Relaxed surfaces of LaPb2IO3 (Pmma)

Miller indices refer to the conventional cell with roughly a = 5.8 Å, b = 5.8 Å, c = 17.8 Å. A slab's termination, or an adsorbate's site, needn't be the most stable one. Unless it was free, the lattice is the bulk crystal's, which may come from another functional.

A (001) slab (4 I, 4 La, 12 O and 8 Pb atoms), relaxed in r2SCAN+rVV10:
28
Lattice="5.7712 0 0 0 5.7852 0 0 0 31.0335" pbc="T T F"
Pb 0 1.446 7.562
Pb 2.886 4.339 7.563
O 1.451 0.009 8.701
O 4.32 0.009 8.701
O 1.451 2.884 8.701
O 4.32 2.884 8.701
La 2.886 1.446 9.871
Pb 0 4.339 9.878
I 0 1.446 12.109
I 2.886 4.339 12.109
La 0 4.339 14.34
Pb 2.886 1.446 14.353
O 1.408 0 15.517
O 4.363 0 15.517
O 1.408 2.893 15.517
O 4.363 2.893 15.517
La 0 1.446 16.694
Pb 2.886 4.339 16.68
I 2.886 1.446 18.925
I 0 4.339 18.925
Pb 0 1.446 21.155
La 2.886 4.339 21.162
O 1.451 2.902 22.333
O 4.32 2.902 22.333
O 1.451 5.776 22.333
O 4.32 5.776 22.333
Pb 2.886 1.446 23.471
Pb 0 4.339 23.471

A (001) slab (8 I, 8 La, 24 O and 16 Pb atoms), relaxed in r2SCAN+rVV10 with the first 32 atoms held:
56
Lattice="5.7712 0 0 0 5.7852 0 0 0 48.8094" pbc="T T F"
O 1.409 0 15.517
O 4.362 0 15.517
O 1.409 2.893 15.517
O 4.362 2.893 15.517
La 0 1.446 16.667
Pb 2.886 4.339 16.663
I 2.886 1.446 18.809
I 0 4.339 18.81
Pb 0 1.446 20.941
La 2.886 4.339 20.956
O 1.451 2.901 22.099
O 4.32 2.901 22.099
O 1.451 5.777 22.099
O 4.32 5.777 22.099
Pb 2.886 1.446 23.209
Pb 0 4.339 23.213
Pb 0 1.446 25.596
Pb 2.886 4.339 25.6
O 1.451 0.009 26.71
O 4.32 0.009 26.71
O 1.451 2.884 26.71
O 4.32 2.884 26.71
La 2.886 1.446 27.853
Pb 0 4.339 27.868
I 0 1.446 30
I 2.886 4.339 30
Pb 2.886 1.446 32.146
La 0 4.339 32.142
O 1.409 0 33.293
O 4.362 0 33.293
O 1.409 2.893 33.293
O 4.362 2.893 33.293
Pb 0 1.446 7.562
Pb 2.886 4.339 7.563
O 1.452 0.009 8.701
O 4.32 0.009 8.701
O 1.452 2.883 8.701
O 4.32 2.883 8.701
La 2.886 1.446 9.871
Pb 0 4.339 9.879
I 0 1.446 12.11
I 2.886 4.339 12.108
La 0 4.339 14.339
Pb 2.886 1.446 14.35
La 0 1.446 34.47
Pb 2.886 4.339 34.459
I 2.886 1.446 36.701
I 0 4.339 36.7
Pb 0 1.446 38.93
La 2.886 4.339 38.938
O 1.452 2.902 40.108
O 4.32 2.902 40.108
O 1.452 5.776 40.108
O 4.32 5.776 40.108
Pb 2.886 1.446 41.247
Pb 0 4.339 41.247
